Relaxed surfaces of Cu12Sb3AsS16 (Amm2)

Miller indices refer to the conventional cell with roughly a = 15.3 Å, b = 7.6 Å, c = 10.7 Å. A slab's termination, or an adsorbate's site, needn't be the most stable one. Unless it was free, the lattice is the bulk crystal's, which may come from another functional.

A (313) slab (4 As, 48 Cu, 64 S and 12 Sb atoms), relaxed in r2SCAN+rVV10 with the first 48 atoms held:
128
Lattice="12.4698 0 0 4.5338 17.8614 0 0 0 24.9239" pbc="T T F"
S 3.519 6.28 10.558
Cu 3.973 8.503 10.605
S 5.66 15.171 10.62
Cu 6.217 17.37 10.56
S 13.014 3.676 10.899
Sb 13.602 6.042 10.93
Cu 15.871 14.975 10.926
S 15.268 12.778 11.041
S 10.158 1.393 11.157
Cu 10.775 3.577 11.262
S 12.581 10.339 11.254
Cu 13.018 12.575 11.301
Cu 7.928 1.062 11.567
S 9.605 7.735 11.611
Sb 10.2 10.083 11.611
S 11.884 16.714 11.611
S 6.756 5.458 11.843
Cu 9.644 16.5 11.922
Cu 7.359 7.644 11.95
S 9.046 14.311 11.965
Cu 4.536 5.182 12.276
S 6.216 11.897 12.337
As 6.792 14.1 12.296
S 3.937 2.987 12.381
S 3.356 9.515 12.543
S 1.245 0.49 12.57
Cu 1.691 2.717 12.607
Cu 3.976 11.705 12.662
Sb 11.335 0.274 12.952
Cu 13.596 9.282 13.015
S 15.268 15.794 12.968
S 13.014 7.064 13.064
S 10.321 4.553 13.259
Cu 10.775 6.776 13.307
S 12.462 13.444 13.322
Cu 13.018 15.643 13.262
S 7.346 1.949 13.601
Sb 7.934 4.316 13.631
Cu 10.203 13.249 13.628
S 9.6 11.052 13.742
S 9.024 17.528 13.859
Cu 5.107 1.85 13.964
S 6.913 8.612 13.956
Cu 7.351 10.848 14.002
S 3.937 6.009 14.312
Sb 4.533 8.356 14.313
S 6.216 14.988 14.312
Cu 6.794 17.197 14.269
S 12.471 3.776 7.096
S 14.708 12.746 7.073
Sb 10.018 3.86 7.288
S 9.684 1.463 7.447
S 11.74 10.574 7.512
S 8.998 7.927 7.861
Cu 12.541 5.696 7.983
Sb 6.567 7.993 8.031
Cu 14.898 14.618 8.031
S 11.503 16.801 8.021
Cu 12.709 12.425 8.092
S 8.394 14.461 8.088
S 6.263 5.572 8.156
Cu 9.848 9.903 8.295
Cu 7.79 0.975 8.435
S 5.753 11.922 8.445
S 3.308 3.063 8.466
Cu 9.454 16.226 8.69
S 0.618 0.537 8.925
Cu 1.002 2.696 8.874
Cu 4.301 4.989 8.94
S 2.768 9.439 8.911
Sb 3.427 11.711 8.916
Cu 6.534 13.89 9.031
Cu 10.928 0.611 9.111
Cu 12.962 9.642 9.076
S 12.375 7.37 9.258
S 14.836 16.258 9.348
Cu 10.104 6.866 9.528
S 9.639 4.653 9.638
S 11.759 13.566 9.686
As 12.544 15.761 9.657
Cu 7.391 4.572 9.821
S 8.986 11.269 9.832
Cu 9.448 13.524 9.806
S 6.919 2.324 9.917
Sb 4.511 1.996 10.207
S 8.462 17.467 10.223
Cu 6.743 10.975 10.297
S 6.217 8.76 10.379
S 1.154 3.697 14.552
S 3.419 12.687 14.638
Cu 1.636 5.908 14.72
Cu 3.936 14.937 14.82
Cu 11.408 3.56 15.027
S 12.927 10.163 14.992
As 13.626 12.348 14.959
S 10.708 1.348 15.083
S 10.23 7.759 15.245
S 12.608 16.703 15.276
Cu 10.69 9.954 15.425
Cu 8.446 1.122 15.472
Cu 5.319 4.829 15.527
Cu 7.516 13.648 15.489
Cu 8.026 7.632 15.708
S 9.642 14.046 15.739
Sb 10.201 16.425 15.715
S 7.425 5.411 15.825
Cu 4.606 11.246 15.793
S 4.585 2.809 15.983
S 6.773 11.678 16.039
Cu 14.244 8.826 16.092
Cu 16.615 17.808 16.119
S 1.781 0.31 16.277
S 3.947 9.218 16.45
Cu 13.874 15.27 16.393
Sb 2.119 2.671 16.601
S 13.643 6.809 16.741
Cu 10.953 12.645 16.837
S 15.912 15.864 16.763
Cu 8.783 3.972 16.874
S 13.103 13.229 16.904
Cu 5.873 1.406 17.14
S 10.918 4.434 17.054
Sb 11.28 6.834 17.311
S 7.884 2.105 17.371
S 10.113 10.74 17.435
S 7.416 8.5 17.671
S 9.567 17.33 17.746
As 7.872 10.598 17.861

A (011) slab (2 As, 24 Cu, 32 S and 6 Sb atoms), relaxed in r2SCAN+rVV10 with the first 32 atoms held:
64
Lattice="6.5119 0 0 0 15.0503 0 0 0 24.3034" pbc="T T F"
Cu 0.004 0 10.206
Cu 3.249 1.899 10.204
Sb 6.51 3.772 10.211
Cu 3.24 5.704 10.203
Cu 0.003 7.525 10.207
Cu 3.24 9.346 10.203
Sb 6.51 11.279 10.211
Cu 3.249 13.152 10.204
S 2.189 0 10.853
S 5.369 1.793 11.017
S 2.285 3.795 11.001
S 5.36 5.736 11.024
S 2.147 7.525 11.003
S 5.36 9.314 11.024
S 2.285 11.255 11.001
S 5.369 13.257 11.017
Sb 2.17 0 13.28
Cu 5.43 1.899 13.287
Cu 2.158 3.853 13.288
Cu 5.427 5.704 13.296
As 2.153 7.525 13.291
Cu 5.427 9.346 13.296
Cu 2.158 11.197 13.288
Cu 5.43 13.152 13.287
S 4.357 3.795 13.93
S 4.357 11.255 13.93
S 4.464 0 14.07
S 1.043 2.01 14.077
S 1.051 5.691 14.071
S 4.308 7.525 14.059
S 1.051 9.359 14.071
S 1.043 13.04 14.077
Sb 4.336 0 6.744
As 4.331 7.525 6.905
Cu 1.101 1.868 7.674
S 0.049 3.797 7.69
Cu 4.35 3.838 7.676
Cu 1.102 5.732 7.68
Cu 1.102 9.318 7.68
Cu 4.35 11.212 7.676
S 0.049 11.254 7.69
Cu 1.101 13.182 7.674
S 6.505 0 7.895
S 3.275 1.916 7.897
S 3.271 5.747 7.915
S 6.386 7.525 7.917
S 3.271 9.304 7.915
S 3.275 13.135 7.897
Cu 4.423 0 16.41
Cu 1.051 1.844 16.397
Sb 4.327 3.772 16.378
Cu 1.044 5.718 16.389
Cu 4.376 7.525 16.389
Cu 1.044 9.332 16.389
Sb 4.327 11.278 16.378
Cu 1.051 13.206 16.397
S 0.021 0 16.998
S 6.47 7.525 17.017
S 3.213 1.804 17.134
S 0.094 3.783 17.104
S 0.094 11.267 17.104
S 3.213 13.246 17.134
S 3.194 5.718 17.159
S 3.194 9.332 17.159

A (313) slab (4 As, 48 Cu, 64 S and 12 Sb atoms), relaxed in r2SCAN+rVV10 with the first 49 atoms held:
128
Lattice="12.4698 0 0 4.5338 17.8614 0 0 0 24.854" pbc="T T F"
S 16.407 15.668 10.379
S 11.292 4.335 10.541
S 13.715 13.172 10.568
Cu 14.161 15.399 10.605
Cu 11.912 6.525 10.66
Cu 9.062 4.102 11.014
S 10.734 10.614 10.966
Sb 11.335 12.955 10.95
S 8.48 1.884 11.062
Cu 6.241 1.597 11.305
S 7.928 8.264 11.32
Cu 8.485 10.464 11.26
S 10.321 17.235 11.258
Cu 5.669 8.069 11.626
S 7.346 14.631 11.599
Sb 7.934 16.997 11.63
S 5.066 5.872 11.74
S 4.49 12.348 11.857
S 2.379 3.433 11.954
Cu 2.817 5.669 12.001
Cu 5.107 14.532 11.962
S 11.873 0.829 12.31
Sb 12.469 3.177 12.311
S 14.152 9.808 12.31
Cu 14.73 12.017 12.267
S 13.558 16.413 12.543
Cu 9.627 0.737 12.65
Cu 11.912 9.594 12.621
S 11.314 7.405 12.665
S 8.484 4.991 13.037
As 9.06 7.194 12.995
Cu 11.338 16.137 12.976
S 10.739 13.942 13.08
S 5.624 2.609 13.243
S 8.047 11.445 13.27
Cu 8.493 13.672 13.306
Cu 6.244 4.799 13.362
Cu 3.394 2.376 13.715
S 5.066 8.888 13.668
Sb 5.667 11.229 13.652
S 2.812 0.157 13.764
S 2.26 6.538 14.022
Cu 2.817 8.737 13.962
S 4.653 15.508 13.959
Cu 5.107 17.731 14.007
Cu 12.471 6.342 14.327
S 14.148 12.905 14.301
Sb 14.736 15.271 14.331
S 11.868 4.146 14.442
S 7.935 1.829 7.079
S 10.072 10.63 7.276
As 7.81 10.653 7.51
S 9.471 17.424 7.47
S 7.448 8.465 7.707
S 4.558 6.051 7.889
S 6.73 14.81 7.871
Cu 5.935 1.394 8.029
Cu 8.166 3.711 8.019
Cu 10.188 12.595 8.049
Sb 4.3 14.885 8.036
S 3.995 12.463 8.139
S 1.605 3.629 8.19
Cu 7.587 16.786 8.296
S 11.432 1.013 8.444
Cu 5.449 8.008 8.493
Cu 2.571 5.473 8.73
S 13.609 9.869 8.678
Sb 9.107 0.795 8.936
S 10.913 7.424 8.88
S 12.974 16.381 8.929
Cu 12.178 2.993 8.998
Cu 11.245 9.584 8.984
Cu 14.56 11.85 9.016
Cu 10.696 16.561 9.072
S 8.142 5.368 9.325
Cu 8.797 7.593 9.296
S 10.108 14.295 9.289
Cu 7.836 13.724 9.526
S 4.96 2.511 9.631
Sb 5.72 4.873 9.61
S 7.358 11.513 9.64
S 2.192 0.304 9.826
Cu 2.673 2.55 9.805
Cu 5.103 11.463 9.816
S 4.533 9.257 10.021
Cu 16.96 17.858 10.242
S 14.144 6.683 10.344
As 2.262 8.911 10.292
S 9.212 1.821 14.627
S 11.377 10.588 14.565
Cu 11.861 12.798 14.729
Cu 9.582 4.089 14.892
Sb 6.827 1.434 15.019
S 8.441 8.184 14.987
Cu 9.149 10.393 14.993
S 10.648 16.956 14.996
S 7.945 14.649 15.244
S 5.682 5.768 15.341
Cu 8.398 16.844 15.426
Cu 0.753 2.789 15.543
Cu 6.185 8.018 15.5
Cu 3.054 11.732 15.525
As 3.404 5.479 15.717
Cu 5.744 14.555 15.738
Cu 10.329 0.32 15.783
S 2.871 3.233 15.765
S 5.163 12.303 15.834
S 12.485 0.787 16.024
S 14.781 9.716 15.988
Cu 9.827 6.905 16.145
Cu 12.002 15.673 16.133
S 11.983 7.266 16.373
Cu 6.996 4.428 16.488
S 14.158 16.181 16.456
Sb 12.329 9.632 16.646
S 9.038 5.004 16.826
S 11.379 13.665 16.76
Cu 4.148 1.846 16.905
Cu 6.524 10.853 16.872
S 8.664 11.298 17.018
S 6.295 2.403 17.127
Cu 3.631 8.289 17.086
Sb 9.005 13.7 17.299
S 5.63 8.995 17.409
S 7.99 17.716 17.446
S 2.832 6.297 17.59
S 5.167 15.268 17.762
Sb 5.614 17.555 18.057

A (211) slab (3 As, 36 Cu, 48 S and 9 Sb atoms), relaxed in r2SCAN+rVV10 with the first 42 atoms held:
96
Lattice="6.5119 0 0 -2.1717 19.424 0 0 0 28.6001" pbc="T T F"
S 1.018 7.81 11.448
S 3.197 17.524 11.44
S 3.213 2.994 11.458
Cu 0.004 0.002 11.945
Cu 2.173 9.713 11.946
Cu -0.014 14.492 11.897
Cu 4.328 4.92 12.011
S 2.185 14.131 12.431
S 0.017 19.017 12.446
S 0.015 4.469 12.473
S 4.318 9.21 12.563
Cu 3.249 1.475 13.143
Cu -1.102 11.127 13.093
Cu 3.258 16.007 13.132
Cu 1.086 6.35 13.188
S 5.369 0.878 13.707
S 1.018 10.583 13.71
S -1.129 15.421 13.673
S 3.221 5.85 13.78
Sb -0.002 2.921 14.333
As 4.324 7.764 14.335
Sb 2.168 12.619 14.321
Sb -0.002 17.483 14.327
S -0.033 7.278 14.931
S 4.455 12.102 14.919
S 2.293 16.983 14.939
S 2.285 2.44 14.96
Cu 3.24 4.424 15.548
Cu 1.086 9.171 15.49
Cu -1.093 14.075 15.5
Cu 3.258 18.949 15.533
S 3.221 8.692 16.099
S 5.36 3.929 16.205
S 1.027 13.642 16.197
S -1.129 18.537 16.215
Cu 0.003 5.832 16.703
Cu 4.328 10.611 16.654
Cu 2.174 15.544 16.702
Cu 2.158 1.039 16.769
S 4.357 0.588 17.23
S 0.015 10.25 17.189
S 4.359 15.136 17.203
S 4.499 17.779 7.54
S 4.401 3.453 7.64
S 2.35 8.146 7.59
S 0.008 12.961 7.897
Cu 0.461 8.942 8.138
Cu 2.618 18.592 8.078
Cu 0.784 0.08 8.757
S 1.125 4.735 8.801
Cu 3.01 9.853 8.839
S 3.285 14.41 8.771
S 3.053 0.063 8.905
Cu 5.469 4.965 8.87
S 5.264 9.833 9.04
Cu 1.121 14.564 8.962
Sb 4.311 2.097 9.499
Sb 2.171 6.72 9.575
As -0.06 11.723 9.615
Sb 4.331 16.398 9.559
S 0.063 1.517 10.235
S 4.481 6.363 10.235
S 0.133 16.058 10.217
S 2.111 11.226 10.27
Cu 1.115 3.503 10.708
Cu 3.264 13.161 10.654
Cu 1.144 18.067 10.679
Cu 5.452 8.362 10.765
S -1.162 12.603 11.384
S 2.149 5.389 17.281
Cu 3.141 7.328 17.929
Cu 1.005 12.136 17.931
Cu 5.329 2.491 17.998
Cu -1.18 17.051 17.954
S 5.312 6.781 18.389
S 3.176 11.57 18.39
S 1.001 16.485 18.408
S 1.003 2.011 18.458
As 2.065 3.977 19.065
Sb 0.069 8.717 19.094
Sb 4.29 13.639 19.119
Sb 2.258 18.445 19.105
S 4.239 3.561 19.693
Cu 5.779 5.137 19.747
S 0.124 13.237 19.73
Cu 1.431 0.348 19.8
S 2.261 8.179 19.831
Cu 3.578 9.95 19.792
S 4.47 17.97 19.836
Cu 1.56 14.953 19.852
Cu 3.766 1.691 20.556
Cu -0.408 11.38 20.593
S 1.12 4.73 20.824
S 5.363 9.461 21.068
S 3.31 14.468 21.052
S 1.018 19.158 21.078

A (213) slab (4 As, 48 Cu, 64 S and 12 Sb atoms), relaxed in r2SCAN+rVV10 with the first 48 atoms held:
128
Lattice="12.4698 0 0 -1.1341 16.3594 0 0 0 25.8596" pbc="T T F"
S 10.739 0.367 11.033
S 7.346 4.501 11.034
S 3.932 8.547 11.044
S 0.548 12.523 10.956
Cu 8.493 0.139 11.3
Cu 5.107 4.258 11.321
Cu 1.683 8.389 11.334
Cu 10.778 12.362 11.298
S 4.653 2.058 11.641
S 6.913 14.296 11.632
S 1.245 6.176 11.657
S 10.18 10.211 11.702
Sb 2.266 1.885 12.047
Sb 4.533 14.145 12.044
Sb 11.335 5.982 12.052
As 7.926 10.057 12.064
S 10.739 3.667 12.439
S 3.932 11.839 12.447
S 0.544 15.905 12.408
S 7.35 7.891 12.468
Cu 8.493 3.632 12.789
Cu 5.11 7.756 12.82
Cu 1.683 11.739 12.762
Cu 10.775 15.867 12.782
S 7.89 1.46 13.045
S 10.158 13.696 13.039
S 4.49 5.576 13.065
S 1.126 9.58 13.184
Cu 5.67 1.258 13.517
Cu 11.337 9.438 13.518
Cu 7.928 13.438 13.498
Cu 2.26 5.424 13.569
S 7.35 11.266 13.906
S 1.678 3.244 13.984
S 10.734 7.29 13.994
S 3.937 15.47 13.983
Cu 5.11 11.106 14.248
Cu 11.909 3.001 14.27
Cu 8.485 7.132 14.284
Cu 1.691 15.241 14.25
S 11.455 0.801 14.591
S 8.047 4.919 14.607
S 1.245 13.039 14.582
S 4.512 8.954 14.652
Sb 9.068 0.628 14.997
Sb 5.667 4.726 15.001
As 2.258 8.8 15.013
Sb 11.335 12.888 14.994
S 6.753 4.017 7.211
S 3.343 8.115 7.223
S 8.984 16.255 7.21
S 0.121 12.075 7.396
S 3.808 1.626 7.945
S 9.506 9.812 7.923
S 0.418 5.799 7.981
S 6.052 13.822 7.99
Cu 4.823 3.512 8.131
Cu 7.058 15.721 8.138
Cu 1.409 7.704 8.195
Cu 10.587 11.652 8.204
S 10.277 3.292 8.596
S 6.872 7.366 8.614
S 0.05 15.511 8.591
S 3.334 11.391 8.689
Cu 1.891 1.215 8.832
Cu 10.969 5.352 8.846
Cu 7.625 9.406 8.879
Cu 4.122 13.423 8.854
Sb 7.924 3.18 9.024
Sb 4.52 7.274 9.024
Sb 10.171 15.429 9.014
As 1.147 11.314 9.096
S 7.244 0.823 9.509
S 3.851 4.931 9.523
S 9.525 13.087 9.507
S 0.457 9.14 9.581
Cu 4.957 0.871 9.672
Cu 1.564 4.994 9.685
Cu 10.623 9.128 9.705
Cu 7.232 13.077 9.7
S 1.027 2.793 10.116
S 10.098 6.918 10.139
S 3.275 15.032 10.12
S 6.751 10.898 10.247
Cu 11.239 2.525 10.509
Cu 4.47 10.696 10.532
Cu 1.02 14.71 10.493
Cu 7.831 6.687 10.567
S 7.202 14.654 15.322
S 4.936 2.407 15.368
S 1.537 6.634 15.37
S 10.612 10.592 15.378
Cu 2.684 2.337 15.843
Cu 8.355 10.486 15.815
Cu 4.964 14.576 15.835
Cu 11.775 6.47 15.867
S 2.27 0.124 16.057
S 11.355 4.254 16.072
S 7.926 8.292 16.121
S 4.562 12.364 16.051
Cu 0.031 0.188 16.534
Cu 9.114 4.289 16.544
Cu 2.317 12.356 16.496
Cu 5.666 8.371 16.564
Cu 2.765 5.467 16.728
Cu -0.568 9.472 16.741
Cu 8.476 13.577 16.715
Cu 6.215 1.315 16.759
S 1.582 10.116 16.757
S 8.328 2.088 16.869
S 4.905 6.149 16.863
S 10.594 14.33 16.858
S 2.302 3.57 17.699
S 11.222 7.65 17.709
S 7.982 11.692 17.689
S 4.572 15.777 17.707
Cu 3.327 9.604 17.841
Cu -0.118 13.686 17.849
Cu 10.094 1.486 17.867
Cu 6.678 5.61 17.873
As 9.012 7.743 18.125
Sb 2.202 15.886 18.244
Sb -0.056 3.693 18.268
Sb 5.628 11.859 18.258
S 8.709 5.49 18.442
S 12.095 1.244 18.512
S 1.889 13.428 18.465
S 5.303 9.418 18.561
